Relaxed structures from a DFT study of these cases:
- a 2-atom Ni cluster on bare NiAl(110)
- a single Ni adatom on bare NiAl(110)
- a 3-atom Ni cluster on bare NiAl(110)
- a 4-atom Ni cluster on bare NiAl(110)
- a 5-atom Ni cluster on bare NiAl(110)
- a 6-atom Ni cluster on bare NiAl(110)

They can include metastable forms and reference structures, such as a clean host or a free molecule. Learned potentials proposed many of the starting structures, and made any amorphous part.

A slab (Al32Ni36, net moment 2.7 μB), relaxed in r2SCAN+rVV10 with the first 32 atoms held:
68
Lattice="11.4299 0 0 -5.7149 8.0822 0 0 0 24.6" pbc="T T F"
Al 1.429 0 2
Al 4.286 0 2
Al 7.144 0 2
Al 10.001 0 2
Ni 0 2.021 2
Ni 2.858 2.021 2
Ni 5.715 2.021 2
Ni 8.572 2.021 2
Al -1.429 4.041 2
Al 1.429 4.041 2
Al 4.286 4.041 2
Al 7.144 4.041 2
Ni -2.858 6.062 2
Ni 0 6.062 2
Ni 2.858 6.062 2
Ni 5.715 6.062 2
Ni 0 0 4.021
Ni 2.858 0 4.021
Ni 5.715 0 4.021
Ni 8.572 0 4.021
Al -1.429 2.021 4.021
Al 1.429 2.021 4.021
Al 4.286 2.021 4.021
Al 7.144 2.021 4.021
Ni -2.858 4.041 4.021
Ni 0 4.041 4.021
Ni 2.858 4.041 4.021
Ni 5.715 4.041 4.021
Al -4.286 6.062 4.021
Al -1.429 6.062 4.021
Al 1.429 6.062 4.021
Al 4.286 6.062 4.021
Al 1.491 0.001 6.005
Al 4.31 0 6.025
Al 7.121 0.001 6.025
Al 9.938 0 6.003
Ni -0.001 1.991 6.032
Ni 2.892 2.036 6.025
Ni 5.716 2.045 6.025
Ni 8.538 2.034 6.027
Ni -2.823 6.05 6.026
Ni 0 6.038 6.025
Ni 2.823 6.046 6.024
Ni 5.716 6.092 6.032
Al -1.414 4.02 6.055
Al 1.409 4.019 6.058
Al 4.306 4.063 6.059
Al 7.128 4.063 6.056
Ni 5.712 8.08 7.769
Ni -2.857 4.042 7.945
Ni 2.857 4.041 7.947
Ni 2.965 0.004 7.983
Ni 5.715 0.001 7.952
Ni -0.002 3.986 8.048
Ni 5.718 4.098 8.048
Ni 2.753 8.08 7.983
Al 1.52 1.997 8.099
Al 9.903 1.997 8.103
Al -4.186 6.087 8.103
Al 4.193 6.084 8.1
Al 4.327 2.047 8.154
Al 7.11 2.047 8.158
Al -1.394 6.037 8.158
Al 1.389 6.037 8.153
Ni 1.168 0.008 9.762
Ni 10.265 0.003 9.766
Ni -0.002 2.123 9.834
Ni 5.718 5.97 9.832

A slab (Al32Ni36, net moment 2.7 μB), relaxed in r2SCAN+rVV10 with the first 32 atoms held:
68
Lattice="11.4299 0 0 -5.7149 8.0822 0 0 0 24.6" pbc="T T F"
Al 1.429 0 2
Al 4.286 0 2
Al 7.144 0 2
Al 10.001 0 2
Ni 0 2.021 2
Ni 2.858 2.021 2
Ni 5.715 2.021 2
Ni 8.572 2.021 2
Al -1.429 4.041 2
Al 1.429 4.041 2
Al 4.286 4.041 2
Al 7.144 4.041 2
Ni -2.858 6.062 2
Ni 0 6.062 2
Ni 2.858 6.062 2
Ni 5.715 6.062 2
Ni 0 0 4.021
Ni 2.858 0 4.021
Ni 5.715 0 4.021
Ni 8.572 0 4.021
Al -1.429 2.021 4.021
Al 1.429 2.021 4.021
Al 4.286 2.021 4.021
Al 7.144 2.021 4.021
Ni -2.858 4.041 4.021
Ni 0 4.041 4.021
Ni 2.858 4.041 4.021
Ni 5.715 4.041 4.021
Al -4.286 6.062 4.021
Al -1.429 6.062 4.021
Al 1.429 6.062 4.021
Al 4.286 6.062 4.021
Al 7.165 0.003 6.028
Al 9.98 0.004 6.028
Ni -0.028 2.034 6.029
Ni 2.857 1.982 6.039
Ni 5.744 2.036 6.027
Ni 8.573 2.044 6.026
Al 1.445 4.021 6.049
Ni 2.857 6.04 6.022
Ni 5.678 6.05 6.019
Ni -2.857 6.081 6.024
Ni 0.038 6.053 6.022
Al -4.343 8.078 6.009
Al -1.372 8.079 6.01
Al 4.266 4.021 6.051
Al -1.441 4.061 6.058
Al 7.16 4.06 6.061
Ni -2.859 7.992 7.794
Ni 0.013 4.043 7.943
Ni 5.701 4.042 7.946
Ni 5.815 0.015 7.986
Ni 8.573 0.015 7.954
Ni 11.332 0.008 7.986
Ni 2.856 4.009 8.036
Ni -2.854 4.112 8.049
Al 1.356 2.001 8.094
Al 4.352 2.002 8.091
Al -1.303 6.076 8.103
Al 7.024 6.073 8.099
Al 7.18 2.056 8.155
Al 9.973 2.056 8.159
Al 1.467 6.05 8.156
Al 4.243 6.05 8.151
Ni 1.687 0.16 9.776
Ni 4.03 0.165 9.774
Ni -2.855 6.127 9.785
Ni 2.856 2.259 9.855

A slab (Al32Ni36, net moment 3.4 μB), relaxed in r2SCAN+rVV10 with the first 32 atoms held:
68
Lattice="11.4299 0 0 -5.7149 8.0822 0 0 0 24.6" pbc="T T F"
Al 1.429 0 2
Al 4.286 0 2
Al 7.144 0 2
Al 10.001 0 2
Ni 0 2.021 2
Ni 2.858 2.021 2
Ni 5.715 2.021 2
Ni 8.572 2.021 2
Al -1.429 4.041 2
Al 1.429 4.041 2
Al 4.286 4.041 2
Al 7.144 4.041 2
Ni -2.858 6.062 2
Ni 0 6.062 2
Ni 2.858 6.062 2
Ni 5.715 6.062 2
Ni 0 0 4.021
Ni 2.858 0 4.021
Ni 5.715 0 4.021
Ni 8.572 0 4.021
Al -1.429 2.021 4.021
Al 1.429 2.021 4.021
Al 4.286 2.021 4.021
Al 7.144 2.021 4.021
Ni -2.858 4.041 4.021
Ni 0 4.041 4.021
Ni 2.858 4.041 4.021
Ni 5.715 4.041 4.021
Al -4.286 6.062 4.021
Al -1.429 6.062 4.021
Al 1.429 6.062 4.021
Al 4.286 6.062 4.021
Al 4.297 0.01 6.037
Al 7.135 0.011 6.036
Ni 0 1.993 6.035
Ni 2.845 2.009 6.029
Ni 5.716 2.029 6.024
Ni 8.585 2.011 6.032
Al -1.418 4.033 6.039
Al 1.418 4.034 6.04
Al 4.239 4.036 6.013
Al 7.192 4.036 6.012
Ni 5.714 6.038 6.03
Ni -2.833 6.068 6.022
Ni 0.001 6.065 6.016
Ni 2.833 6.068 6.02
Al -4.292 8.069 6.053
Al 4.29 8.071 6.051
Ni 5.715 3.978 7.806
Ni 2.903 0.018 7.945
Ni 8.529 0.017 7.942
Ni 5.716 0.022 7.958
Ni -2.806 4.023 7.998
Ni 0.001 4.03 7.954
Ni 2.807 4.021 8.002
Ni 5.713 8.072 8.013
Al -4.216 6.073 8.084
Al 4.215 6.074 8.086
Al 1.42 2.002 8.156
Al 4.278 2.04 8.188
Al 7.158 2.041 8.194
Al 10.006 2.003 8.159
Al -1.405 6.062 8.151
Al 1.408 6.064 8.152
Ni 4.516 4.348 9.802
Ni 6.924 4.346 9.802
Ni 5.717 6.423 9.888
Ni 5.719 4.96 11.617

A slab (Al32Ni36, net moment 3.1 μB), relaxed in r2SCAN+rVV10 with the first 32 atoms held:
68
Lattice="11.4299 0 0 -5.7149 8.0822 0 0 0 24.6" pbc="T T F"
Al 1.429 0 2
Al 4.286 0 2
Al 7.144 0 2
Al 10.001 0 2
Ni 0 2.021 2
Ni 2.858 2.021 2
Ni 5.715 2.021 2
Ni 8.572 2.021 2
Al -1.429 4.041 2
Al 1.429 4.041 2
Al 4.286 4.041 2
Al 7.144 4.041 2
Ni -2.858 6.062 2
Ni 0 6.062 2
Ni 2.858 6.062 2
Ni 5.715 6.062 2
Ni 0 0 4.021
Ni 2.858 0 4.021
Ni 5.715 0 4.021
Ni 8.572 0 4.021
Al -1.429 2.021 4.021
Al 1.429 2.021 4.021
Al 4.286 2.021 4.021
Al 7.144 2.021 4.021
Ni -2.858 4.041 4.021
Ni 0 4.041 4.021
Ni 2.858 4.041 4.021
Ni 5.715 4.041 4.021
Al -4.286 6.062 4.021
Al -1.429 6.062 4.021
Al 1.429 6.062 4.021
Al 4.286 6.062 4.021
Ni 0.03 2.021 5.993
Ni 2.828 2.021 5.993
Ni 5.673 2.02 6.021
Ni 8.614 2.022 6.022
Al -1.395 4.051 6.019
Al 1.429 4.066 6.009
Al 4.255 4.05 6.02
Ni -2.872 6.029 6.043
Ni 5.727 6.031 6.041
Ni 0.015 6.095 6.043
Ni 2.845 6.093 6.041
Al -4.287 8.058 6.009
Al -1.463 8.073 6.019
Al 4.318 8.074 6.02
Al 7.145 0.012 6.096
Al 7.142 4.03 6.096
Ni 0.074 4.087 7.934
Ni 2.789 4.086 7.933
Ni -5.646 8.038 7.933
Ni -2.931 8.037 7.934
Ni 5.504 0.037 8.012
Ni 8.784 0.046 8.021
Al 7.144 2.021 7.954
Ni -2.647 4.005 8.011
Ni 5.503 3.996 8.021
Al -1.264 2.025 8.118
Al 1.429 2.021 8.131
Al 4.122 2.017 8.118
Al -1.429 6.062 8.145
Al 4.286 6.062 8.147
Al 7.143 5.985 8.186
Al 1.43 6.139 8.186
Ni 7.147 0.122 9.658
Ni 7.141 3.92 9.658
Ni 5.775 2.001 9.801
Ni 8.513 2.041 9.801

A slab (Al32Ni36, net moment 3.4 μB), relaxed in r2SCAN+rVV10 with the first 32 atoms held:
68
Lattice="11.4299 0 0 -5.7149 8.0822 0 0 0 24.6" pbc="T T F"
Al 1.429 0 2
Al 4.286 0 2
Al 7.144 0 2
Al 10.001 0 2
Ni 0 2.021 2
Ni 2.858 2.021 2
Ni 5.715 2.021 2
Ni 8.572 2.021 2
Al -1.429 4.041 2
Al 1.429 4.041 2
Al 4.286 4.041 2
Al 7.144 4.041 2
Ni -2.858 6.062 2
Ni 0 6.062 2
Ni 2.858 6.062 2
Ni 5.715 6.062 2
Ni 0 0 4.021
Ni 2.858 0 4.021
Ni 5.715 0 4.021
Ni 8.572 0 4.021
Al -1.429 2.021 4.021
Al 1.429 2.021 4.021
Al 4.286 2.021 4.021
Al 7.144 2.021 4.021
Ni -2.858 4.041 4.021
Ni 0 4.041 4.021
Ni 2.858 4.041 4.021
Ni 5.715 4.041 4.021
Al -4.286 6.062 4.021
Al -1.429 6.062 4.021
Al 1.429 6.062 4.021
Al 4.286 6.062 4.021
Ni 0.02 2.022 6.015
Ni 2.858 2.018 6.014
Ni 5.695 2.022 6.015
Ni 8.572 1.998 6.025
Al -1.431 4.031 6.045
Al 1.437 4.045 6.033
Al 4.279 4.045 6.033
Al 7.145 4.032 6.045
Ni -2.857 6.037 6.03
Ni -0.008 6.053 6.023
Ni 2.858 6.064 6.017
Ni 5.723 6.053 6.023
Al -4.28 8.074 6.044
Al -1.435 8.074 6.044
Al 1.39 8.076 6.013
Al 4.324 8.077 6.013
Ni 2.858 7.99 7.826
Ni 0.043 4.055 7.939
Ni 5.672 4.055 7.94
Ni -2.858 4.047 7.993
Ni 2.857 4.047 7.95
Ni -5.693 8.059 7.996
Ni -2.857 8.071 7.951
Ni -0.022 8.059 7.996
Al -1.37 2.039 8.07
Al 1.444 2.012 8.142
Al 4.271 2.012 8.142
Al 7.085 2.039 8.07
Al -1.431 6.05 8.146
Al 7.146 6.051 8.145
Al 1.419 6.063 8.173
Al 4.296 6.063 8.173
Ni 7.376 0.371 9.815
Ni 9.767 0.373 9.815
Ni 8.572 2.453 9.884
Ni 8.571 1.011 11.631

A slab (Al32Ni36, net moment 3.4 μB), relaxed in r2SCAN+rVV10 with the first 32 atoms held:
68
Lattice="11.4299 0 0 -5.7149 8.0822 0 0 0 24.6" pbc="T T F"
Al 1.429 0 2
Al 4.286 0 2
Al 7.144 0 2
Al 10.001 0 2
Ni 0 2.021 2
Ni 2.858 2.021 2
Ni 5.715 2.021 2
Ni 8.572 2.021 2
Al -1.429 4.041 2
Al 1.429 4.041 2
Al 4.286 4.041 2
Al 7.144 4.041 2
Ni -2.858 6.062 2
Ni 0 6.062 2
Ni 2.858 6.062 2
Ni 5.715 6.062 2
Ni 0 0 4.021
Ni 2.858 0 4.021
Ni 5.715 0 4.021
Ni 8.572 0 4.021
Al -1.429 2.021 4.021
Al 1.429 2.021 4.021
Al 4.286 2.021 4.021
Al 7.144 2.021 4.021
Ni -2.858 4.041 4.021
Ni 0 4.041 4.021
Ni 2.858 4.041 4.021
Ni 5.715 4.041 4.021
Al -4.286 6.062 4.021
Al -1.429 6.062 4.021
Al 1.429 6.062 4.021
Al 4.286 6.062 4.021
Al 4.288 0.013 6.047
Al 7.142 0.013 6.047
Ni 0 2.022 6.013
Ni 2.833 2.02 6.014
Ni 5.715 2.045 6.024
Ni 8.596 2.019 6.014
Al 4.244 4.048 6.013
Al 7.187 4.048 6.012
Al -1.421 4.051 6.042
Al 1.42 4.051 6.041
Ni -2.847 6.072 6.023
Ni 0 6.09 6.029
Ni 2.847 6.072 6.023
Ni 5.715 6.058 6.017
Al -4.294 8.077 6.033
Al 4.295 8.077 6.032
Ni 5.718 4.122 7.816
Ni -2.902 8.069 7.94
Ni 2.903 8.068 7.94
Ni 5.715 0.003 7.997
Ni -2.825 4.065 7.995
Ni -0.001 4.055 7.95
Ni 2.822 4.066 7.996
Ni 5.715 8.072 7.951
Al -1.411 2.029 8.141
Al 1.411 2.028 8.141
Al 4.222 2.007 8.068
Al 7.208 2.005 8.07
Al -1.425 6.077 8.146
Al 1.424 6.077 8.145
Al -4.276 6.056 8.173
Al 4.277 6.054 8.173
Ni 4.515 3.692 9.806
Ni 6.915 3.69 9.81
Ni 5.713 1.618 9.881
Ni 5.71 3.069 11.625

A slab (Al32Ni36, net moment 1.1 μB), relaxed in RPBE with the first 32 atoms held:
68
Lattice="11.4299 0 0 -5.7149 8.0822 0 0 0 24.6" pbc="T T F"
Al 1.429 0 2
Al 4.286 0 2
Al 7.144 0 2
Al 10.001 0 2
Ni 0 2.021 2
Ni 2.858 2.021 2
Ni 5.715 2.021 2
Ni 8.572 2.021 2
Al -1.429 4.041 2
Al 1.429 4.041 2
Al 4.286 4.041 2
Al 7.144 4.041 2
Ni -2.858 6.062 2
Ni 0 6.062 2
Ni 2.858 6.062 2
Ni 5.715 6.062 2
Ni 0 0 4.021
Ni 2.858 0 4.021
Ni 5.715 0 4.021
Ni 8.572 0 4.021
Al -1.429 2.021 4.021
Al 1.429 2.021 4.021
Al 4.286 2.021 4.021
Al 7.144 2.021 4.021
Ni -2.858 4.041 4.021
Ni 0 4.041 4.021
Ni 2.858 4.041 4.021
Ni 5.715 4.041 4.021
Al -4.286 6.062 4.021
Al -1.429 6.062 4.021
Al 1.429 6.062 4.021
Al 4.286 6.062 4.021
Ni 0.02 2.021 6.059
Ni 2.837 2.021 6.059
Ni 5.691 2.02 6.09
Ni 8.596 2.021 6.09
Al 4.263 4.05 6.101
Al -1.405 4.05 6.101
Al 1.429 4.061 6.083
Ni -2.872 6.033 6.117
Ni 5.729 6.033 6.116
Ni 0.015 6.091 6.116
Ni 2.844 6.09 6.116
Al -4.286 8.062 6.083
Al -1.453 8.074 6.101
Al 4.31 8.074 6.101
Al 7.144 0.012 6.172
Al 7.143 4.03 6.172
Al 7.143 2.021 8.117
Ni 0.072 4.087 8.078
Ni 2.786 4.087 8.078
Ni -5.643 8.037 8.078
Ni -2.93 8.037 8.078
Ni 5.515 0.036 8.173
Ni 8.773 0.037 8.174
Ni -2.658 4.005 8.173
Ni 5.514 4.005 8.174
Al -1.266 2.022 8.265
Al 1.429 2.021 8.282
Al 4.124 2.02 8.266
Al -1.429 6.062 8.301
Al 4.286 6.062 8.301
Al 7.143 5.984 8.35
Al 1.429 6.139 8.35
Ni 7.144 0.005 9.891
Ni 7.143 4.037 9.892
Ni 5.785 2.022 9.971
Ni 8.503 2.02 9.97

A slab (Al32Ni36, net moment 2.4 μB), relaxed in RPBE with the first 32 atoms held:
68
Lattice="11.4299 0 0 -5.7149 8.0822 0 0 0 24.6" pbc="T T F"
Al 1.429 0 2
Al 4.286 0 2
Al 7.144 0 2
Al 10.001 0 2
Ni 0 2.021 2
Ni 2.858 2.021 2
Ni 5.715 2.021 2
Ni 8.572 2.021 2
Al -1.429 4.041 2
Al 1.429 4.041 2
Al 4.286 4.041 2
Al 7.144 4.041 2
Ni -2.858 6.062 2
Ni 0 6.062 2
Ni 2.858 6.062 2
Ni 5.715 6.062 2
Ni 0 0 4.021
Ni 2.858 0 4.021
Ni 5.715 0 4.021
Ni 8.572 0 4.021
Al -1.429 2.021 4.021
Al 1.429 2.021 4.021
Al 4.286 2.021 4.021
Al 7.144 2.021 4.021
Ni -2.858 4.041 4.021
Ni 0 4.041 4.021
Ni 2.858 4.041 4.021
Ni 5.715 4.041 4.021
Al -4.286 6.062 4.021
Al -1.429 6.062 4.021
Al 1.429 6.062 4.021
Al 4.286 6.062 4.021
Ni 0.02 2.027 6.094
Ni 2.858 2.028 6.076
Ni 5.695 2.027 6.094
Ni 8.572 1.995 6.107
Al -1.434 4.022 6.13
Al 7.148 4.023 6.13
Al 1.438 4.054 6.113
Al 4.277 4.054 6.113
Ni -2.857 6.028 6.097
Ni -0.013 6.047 6.097
Ni 5.728 6.048 6.097
Ni 2.857 6.071 6.101
Al -4.271 8.074 6.106
Al -1.443 8.074 6.106
Al 1.38 8.076 6.084
Al 4.335 8.076 6.084
Ni 2.857 8.036 7.927
Ni 0.046 4.059 8.092
Ni 2.858 4.077 8.108
Ni 5.669 4.059 8.092
Ni -5.637 8.064 8.131
Ni -2.857 8.071 8.092
Ni -0.078 8.064 8.131
Ni 8.572 4.03 8.158
Al -1.36 2.015 8.27
Al 1.458 2.027 8.295
Al 4.257 2.027 8.295
Al 7.075 2.015 8.27
Al -1.44 6.04 8.3
Al 7.155 6.041 8.3
Al 1.415 6.093 8.38
Al 4.3 6.093 8.38
Ni 7.345 0.216 9.982
Ni 9.8 0.216 9.983
Ni 8.572 2.383 10.098
Ni 8.572 0.856 11.845

A slab (Al32Ni37, net moment 3.4 μB), relaxed in r2SCAN+rVV10 with the first 32 atoms held:
69
Lattice="11.4299 0 0 -5.7149 8.0822 0 0 0 24.6" pbc="T T F"
Al 1.429 0 2
Al 4.286 0 2
Al 7.144 0 2
Al 10.001 0 2
Ni 0 2.021 2
Ni 2.858 2.021 2
Ni 5.715 2.021 2
Ni 8.572 2.021 2
Al -1.429 4.041 2
Al 1.429 4.041 2
Al 4.286 4.041 2
Al 7.144 4.041 2
Ni -2.858 6.062 2
Ni 0 6.062 2
Ni 2.858 6.062 2
Ni 5.715 6.062 2
Ni 0 0 4.021
Ni 2.858 0 4.021
Ni 5.715 0 4.021
Ni 8.572 0 4.021
Al -1.429 2.021 4.021
Al 1.429 2.021 4.021
Al 4.286 2.021 4.021
Al 7.144 2.021 4.021
Ni -2.858 4.041 4.021
Ni 0 4.041 4.021
Ni 2.858 4.041 4.021
Ni 5.715 4.041 4.021
Al -4.286 6.062 4.021
Al -1.429 6.062 4.021
Al 1.429 6.062 4.021
Al 4.286 6.062 4.021
Al 1.412 0.002 6.031
Ni -0.027 2.024 6.02
Ni 2.817 2.031 6.02
Ni 5.758 2.004 6.021
Ni 8.588 2.024 6.015
Al 4.333 4.037 6.025
Al 7.157 4.046 6.049
Al -1.433 4.063 6.028
Al 1.373 4.057 5.999
Ni 2.867 6.039 6.048
Ni 5.718 6.052 6.036
Al 1.46 8.068 6.022
Al 4.284 8.066 6.018
Al 4.282 0.003 6.089
Ni -2.854 6.086 6.056
Ni -0.014 6.089 6.066
Ni 2.812 4.05 7.814
Al 4.264 2.005 7.943
Ni 2.917 8.051 7.945
Ni 5.662 8.057 7.941
Ni 2.683 0.021 8.049
Ni 5.902 0.034 8.005
Ni -2.818 4.077 7.952
Ni -0.06 4.079 7.993
Al -1.431 2.025 8.143
Al 1.31 2.032 8.133
Ni 5.809 4.017 8.059
Al 7.261 2.031 8.153
Al 4.298 6.023 8.197
Al -1.423 6.113 8.194
Al 1.435 6.054 8.201
Al 7.128 6.054 8.158
Ni 4.333 0.022 9.713
Ni 2.939 1.895 9.836
Ni 5.542 2.056 9.794
Ni 1.606 3.893 9.777
Ni 4.089 3.934 9.758

A slab (Al32Ni37, net moment 3.1 μB), relaxed in r2SCAN+rVV10 with the first 32 atoms held:
69
Lattice="11.4299 0 0 -5.7149 8.0822 0 0 0 24.6" pbc="T T F"
Al 1.429 0 2
Al 4.286 0 2
Al 7.144 0 2
Al 10.001 0 2
Ni 0 2.021 2
Ni 2.858 2.021 2
Ni 5.715 2.021 2
Ni 8.572 2.021 2
Al -1.429 4.041 2
Al 1.429 4.041 2
Al 4.286 4.041 2
Al 7.144 4.041 2
Ni -2.858 6.062 2
Ni 0 6.062 2
Ni 2.858 6.062 2
Ni 5.715 6.062 2
Ni 0 0 4.021
Ni 2.858 0 4.021
Ni 5.715 0 4.021
Ni 8.572 0 4.021
Al -1.429 2.021 4.021
Al 1.429 2.021 4.021
Al 4.286 2.021 4.021
Al 7.144 2.021 4.021
Ni -2.858 4.041 4.021
Ni 0 4.041 4.021
Ni 2.858 4.041 4.021
Ni 5.715 4.041 4.021
Al -4.286 6.062 4.021
Al -1.429 6.062 4.021
Al 1.429 6.062 4.021
Al 4.286 6.062 4.021
Al 7.125 -0.001 6.046
Ni 0.035 1.999 5.998
Ni 2.88 2.03 6.03
Ni 5.711 2.039 6.033
Ni 8.522 2.027 5.99
Al 1.419 4.029 6.05
Al 4.3 4.06 6.048
Ni -2.832 6.043 6.039
Ni -0.004 6.044 6.025
Ni 2.828 6.059 6.039
Ni 5.722 6.088 6.042
Al -4.229 8.076 6.013
Al -1.416 8.078 6.029
Al 4.233 8.076 6.014
Al -1.424 4.032 6.057
Al 7.136 4.056 6.073
Ni 0.016 0.043 7.808
Al 9.984 2.022 7.909
Ni 2.857 4.039 7.948
Ni 0.033 4 8.026
Ni 8.574 4.007 8.016
Ni 5.689 4.077 8.037
Ni -2.773 8.073 7.997
Ni -0.028 8.064 7.958
Al 4.305 2.033 8.149
Al -4.204 6.064 8.115
Al 4.214 6.071 8.089
Ni 2.748 8.071 8.052
Al 1.529 2.006 8.161
Al 7.072 2.041 8.151
Al -1.407 6.023 8.165
Al 1.395 6.038 8.154
Ni 8.773 1.69 9.783
Ni -0.151 1.893 9.772
Ni -4.564 7.939 9.8
Ni 4.467 7.865 9.794
Ni 5.71 5.83 9.855

A slab (Al32Ni37, net moment 3.7 μB), relaxed in r2SCAN+rVV10 with the first 32 atoms held:
69
Lattice="11.4299 0 0 -5.7149 8.0822 0 0 0 24.6" pbc="T T F"
Al 1.429 0 2
Al 4.286 0 2
Al 7.144 0 2
Al 10.001 0 2
Ni 0 2.021 2
Ni 2.858 2.021 2
Ni 5.715 2.021 2
Ni 8.572 2.021 2
Al -1.429 4.041 2
Al 1.429 4.041 2
Al 4.286 4.041 2
Al 7.144 4.041 2
Ni -2.858 6.062 2
Ni 0 6.062 2
Ni 2.858 6.062 2
Ni 5.715 6.062 2
Ni 0 0 4.021
Ni 2.858 0 4.021
Ni 5.715 0 4.021
Ni 8.572 0 4.021
Al -1.429 2.021 4.021
Al 1.429 2.021 4.021
Al 4.286 2.021 4.021
Al 7.144 2.021 4.021
Ni -2.858 4.041 4.021
Ni 0 4.041 4.021
Ni 2.858 4.041 4.021
Ni 5.715 4.041 4.021
Al -4.286 6.062 4.021
Al -1.429 6.062 4.021
Al 1.429 6.062 4.021
Al 4.286 6.062 4.021
Al 1.43 0 6.043
Ni -0.039 2.03 6.012
Ni 2.896 2.033 6.014
Ni 5.721 2.018 6.046
Ni 8.566 2.018 6.048
Al -1.461 4.051 6.026
Al 1.425 4.053 5.969
Al 4.321 4.051 6.029
Ni -2.864 6.074 6.049
Ni -0.012 6.068 6.033
Ni 2.869 6.065 6.029
Ni 5.722 6.074 6.046
Al 1.428 8.077 6.029
Al 7.146 4.045 6.08
Al -1.431 8.078 6.052
Al 4.288 8.076 6.053
Al 1.425 2.02 7.936
Ni 0.019 4.139 7.874
Ni 2.83 4.139 7.866
Ni -2.826 4.045 8.035
Ni 5.691 4.045 8.035
Ni 5.713 8.046 8.007
Ni -2.857 8.054 8.005
Ni 0.036 8.065 7.951
Ni 2.824 8.061 7.953
Al 4.321 1.972 8.144
Al 9.965 1.971 8.136
Al 7.145 2.026 8.159
Al 7.148 6.041 8.169
Al -1.434 6.076 8.192
Al 1.426 6.082 8.187
Al 4.292 6.069 8.187
Ni -1.067 3.614 9.825
Ni 1.425 3.586 9.774
Ni 3.91 3.625 9.819
Ni 0.177 1.575 9.872
Ni 2.668 1.578 9.876

A slab (Al32Ni37, net moment 4.5 μB), relaxed in r2SCAN+rVV10 with the first 32 atoms held:
69
Lattice="11.4299 0 0 -5.7149 8.0822 0 0 0 24.6" pbc="T T F"
Al 1.429 0 2
Al 4.286 0 2
Al 7.144 0 2
Al 10.001 0 2
Ni 0 2.021 2
Ni 2.858 2.021 2
Ni 5.715 2.021 2
Ni 8.572 2.021 2
Al -1.429 4.041 2
Al 1.429 4.041 2
Al 4.286 4.041 2
Al 7.144 4.041 2
Ni -2.858 6.062 2
Ni 0 6.062 2
Ni 2.858 6.062 2
Ni 5.715 6.062 2
Ni 0 0 4.021
Ni 2.858 0 4.021
Ni 5.715 0 4.021
Ni 8.572 0 4.021
Al -1.429 2.021 4.021
Al 1.429 2.021 4.021
Al 4.286 2.021 4.021
Al 7.144 2.021 4.021
Ni -2.858 4.041 4.021
Ni 0 4.041 4.021
Ni 2.858 4.041 4.021
Ni 5.715 4.041 4.021
Al -4.286 6.062 4.021
Al -1.429 6.062 4.021
Al 1.429 6.062 4.021
Al 4.286 6.062 4.021
Al 1.478 0.001 6.039
Al 4.321 0 5.994
Al 7.108 0 5.993
Al 9.953 -0.001 6.043
Ni -0.001 1.987 6.038
Ni 2.898 2.032 6.022
Ni 8.532 2.028 6.024
Ni 5.715 2.054 6.024
Ni 0 6.028 6.024
Ni -2.817 6.054 6.024
Ni 2.817 6.052 6.023
Ni 5.715 6.096 6.038
Al -1.415 4.013 6.057
Al 1.411 4.013 6.059
Al 4.304 4.07 6.059
Al 7.129 4.069 6.057
Ni 0.008 0 7.881
Ni 5.714 0 7.93
Ni -2.857 4.041 7.942
Ni 2.858 4.042 7.946
Ni 3.047 0.003 7.958
Ni 2.661 8.079 7.96
Al 1.53 1.996 8.099
Al 9.893 1.992 8.102
Ni -0.003 3.938 8.055
Ni 5.717 4.145 8.055
Al -4.178 6.088 8.103
Al 4.185 6.089 8.099
Al 4.334 2.064 8.158
Al 7.1 2.064 8.162
Al -1.387 6.019 8.161
Al 1.38 6.017 8.159
Ni 9.884 0 9.741
Ni 1.547 0.005 9.75
Ni -0.002 1.775 9.903
Ni 5.717 6.312 9.903
Ni 11.424 0.003 11.454

A slab (Al32Ni37, net moment 4.1 μB), relaxed in r2SCAN+rVV10 with the first 32 atoms held:
69
Lattice="11.4299 0 0 -5.7149 8.0822 0 0 0 24.6" pbc="T T F"
Al 1.429 0 2
Al 4.286 0 2
Al 7.144 0 2
Al 10.001 0 2
Ni 0 2.021 2
Ni 2.858 2.021 2
Ni 5.715 2.021 2
Ni 8.572 2.021 2
Al -1.429 4.041 2
Al 1.429 4.041 2
Al 4.286 4.041 2
Al 7.144 4.041 2
Ni -2.858 6.062 2
Ni 0 6.062 2
Ni 2.858 6.062 2
Ni 5.715 6.062 2
Ni 0 0 4.021
Ni 2.858 0 4.021
Ni 5.715 0 4.021
Ni 8.572 0 4.021
Al -1.429 2.021 4.021
Al 1.429 2.021 4.021
Al 4.286 2.021 4.021
Al 7.144 2.021 4.021
Ni -2.858 4.041 4.021
Ni 0 4.041 4.021
Ni 2.858 4.041 4.021
Ni 5.715 4.041 4.021
Al -4.286 6.062 4.021
Al -1.429 6.062 4.021
Al 1.429 6.062 4.021
Al 4.286 6.062 4.021
Al 1.41 0.002 6.029
Ni -0.031 2.026 6.013
Ni 2.813 2.036 6.023
Ni 5.763 2.004 6.018
Ni 8.591 2.023 6.012
Al 4.337 4.034 6.028
Al -1.436 4.065 6.029
Al 1.371 4.057 6.003
Ni 2.868 6.036 6.04
Ni 5.719 6.052 6.032
Al 1.463 8.069 6.02
Al 4.287 8.065 6.013
Al 4.28 0.006 6.087
Al 7.156 4.047 6.051
Ni -2.856 6.088 6.051
Ni -0.016 6.09 6.057
Ni 2.813 4.051 7.821
Al 4.275 2.004 7.945
Ni -2.818 4.079 7.949
Ni 2.925 8.047 7.94
Ni 5.658 8.056 7.936
Ni 2.685 0.034 8.048
Ni 5.902 0.031 7.996
Ni -0.06 4.089 7.995
Al -1.431 2.028 8.144
Al 1.297 2.032 8.121
Al 7.268 2.03 8.142
Ni 5.808 4.011 8.066
Al 4.303 6.019 8.178
Al -1.431 6.114 8.178
Al 1.436 6.06 8.173
Al 7.128 6.055 8.153
Ni 4.331 0.025 9.719
Ni 2.918 1.895 9.84
Ni 5.571 2.013 9.807
Ni 1.589 3.886 9.784
Ni 4.092 3.878 9.771
